Relaxed surfaces of NiV9O15 (P-1)

Miller indices refer to the conventional cell with roughly a = 7.5 Å, b = 8.8 Å, c = 9.1 Å, alpha = 80.8°, beta = 71.8°, gamma = 67.0°. A slab's termination, or an adsorbate's site, needn't be the most stable one. Unless it was free, the lattice is the bulk crystal's, which may come from another functional.

A (10-1) slab (6 Ni, 90 O and 54 V atoms, net moment 90 μB), relaxed in r2SCAN:
150
Lattice="8.5688 0 0 -4.3095 12.3964 0 0 0 28.1786" pbc="T T F"
V 5.715 2.484 7.77
V 1.414 4.974 7.822
V 5.716 7.433 7.778
Ni 1.407 9.939 7.766
V -2.889 12.381 7.835
O 7.174 1.634 8.311
O 1.448 1.683 8.332
O 4.221 1.676 8.294
O -0.053 4.132 8.34
O 2.873 4.076 8.279
O 5.747 4.187 8.261
O -1.409 6.544 8.309
O 4.234 6.609 8.312
O 1.448 6.675 8.32
O 2.901 9.004 8.291
O -2.845 9.127 8.309
O -0.133 9.089 8.303
O -1.423 11.521 8.334
O 4.185 11.559 8.298
O 1.446 11.692 8.319
V 4.285 4.946 9.301
V -0.033 7.528 9.266
V 4.212 9.854 9.272
V 0.039 12.395 9.273
V -0.005 2.474 9.396
V 7.121 0.024 9.514
V 2.849 2.478 9.543
V 2.874 7.491 9.515
V -1.44 9.875 9.533
V -1.44 4.958 9.558
O 2.943 0.788 10.596
O 5.634 0.792 10.607
O -0.001 0.874 10.556
O 1.378 3.287 10.558
O 7.183 3.284 10.565
O 4.258 3.399 10.591
O 5.622 5.661 10.581
O 2.942 5.761 10.574
O -0.021 5.894 10.597
O -1.308 8.238 10.597
O 1.351 8.22 10.573
O 4.218 8.383 10.596
O -2.965 10.669 10.583
O 2.921 10.723 10.574
O -0.031 10.851 10.59
Ni 5.697 7.423 11.502
V 5.707 2.496 11.579
V 1.422 4.976 11.564
V 1.426 9.92 11.555
V -2.883 12.394 11.558
V 4.271 0.001 11.969
V 4.271 4.984 11.97
V 0.001 7.433 11.951
V 4.264 9.922 11.956
Ni -0.002 2.504 12.051
O 1.459 1.518 12.922
O 4.356 1.707 12.937
O 6.997 1.715 12.934
O 5.702 4.03 12.937
O 2.738 4.19 12.931
O 0.11 4.258 12.947
O 1.436 6.543 12.934
O -2.886 9.025 12.946
O 0.078 9.14 12.903
O 2.757 9.157 12.933
O 1.403 11.463 12.926
O -1.533 11.613 12.943
O 4.367 11.644 12.933
O 4.337 6.631 12.975
O -1.493 6.67 12.958
V 7.145 0.044 13.871
V 2.822 2.46 13.882
V -1.42 4.984 13.869
V -1.449 9.881 13.877
V 2.855 7.449 13.954
V 5.688 7.445 14.225
V 1.461 0.038 14.297
V 5.707 2.454 14.308
V 1.423 5.014 14.301
V 1.394 9.91 14.309
O -0.073 0.791 15.241
O 5.855 0.782 15.245
O 1.507 3.281 15.236
O 4.176 3.25 15.246
O 5.786 5.737 15.246
O 2.86 5.869 15.232
O 1.466 8.224 15.22
O 4.205 8.263 15.204
O -1.462 8.351 15.245
O -0.136 10.636 15.231
O -2.764 10.704 15.248
O 2.841 10.864 15.242
O 2.824 0.98 15.256
O 7.14 3.431 15.253
O -0.104 5.754 15.275
Ni -0.025 12.391 16.128
V 0.012 2.497 16.21
V 4.279 4.972 16.223
V -0.027 7.461 16.227
V 4.272 9.91 16.208
V 7.145 0.002 16.6
V 2.857 2.5 16.621
V -1.452 4.975 16.624
V -1.448 9.918 16.614
Ni 2.845 7.471 16.677
O 4.285 1.624 17.622
O 1.34 1.71 17.583
O 7.218 1.706 17.571
O 0.005 4.043 17.588
O 2.938 4.225 17.595
O 5.621 4.171 17.605
O 4.325 6.511 17.582
O -1.377 6.674 17.605
O 1.282 6.656 17.582
O -0.006 9 17.582
O -2.968 9.133 17.605
O 2.92 9.233 17.598
O 4.285 11.495 17.588
O -1.404 11.607 17.621
O 1.36 11.61 17.614
V 1.435 0.02 18.635
V 1.414 5.019 18.645
V 1.414 9.936 18.62
V 5.731 2.473 18.665
V 5.668 7.403 18.664
V 4.288 0.024 18.783
V -0.065 2.499 18.906
V 4.33 5.04 18.906
V 0.007 7.366 18.912
V 4.258 9.948 18.878
O 2.836 0.815 19.846
O 1.396 3.373 19.845
O 0.026 10.762 19.839
O 0.063 0.822 19.885
O 5.678 0.864 19.867
O 7.097 3.202 19.86
O 4.358 3.335 19.881
O 0.107 5.805 19.875
O 2.819 5.767 19.87
O 5.642 5.89 19.887
O -1.474 8.219 19.859
O 1.383 8.35 19.869
O 4.309 8.285 19.867
O 2.796 10.707 19.918
O -2.899 10.818 19.9
V 2.863 2.513 20.344
V 7.137 0.014 20.408
Ni -1.433 4.955 20.412
V 2.827 7.461 20.401
V -1.44 9.92 20.357
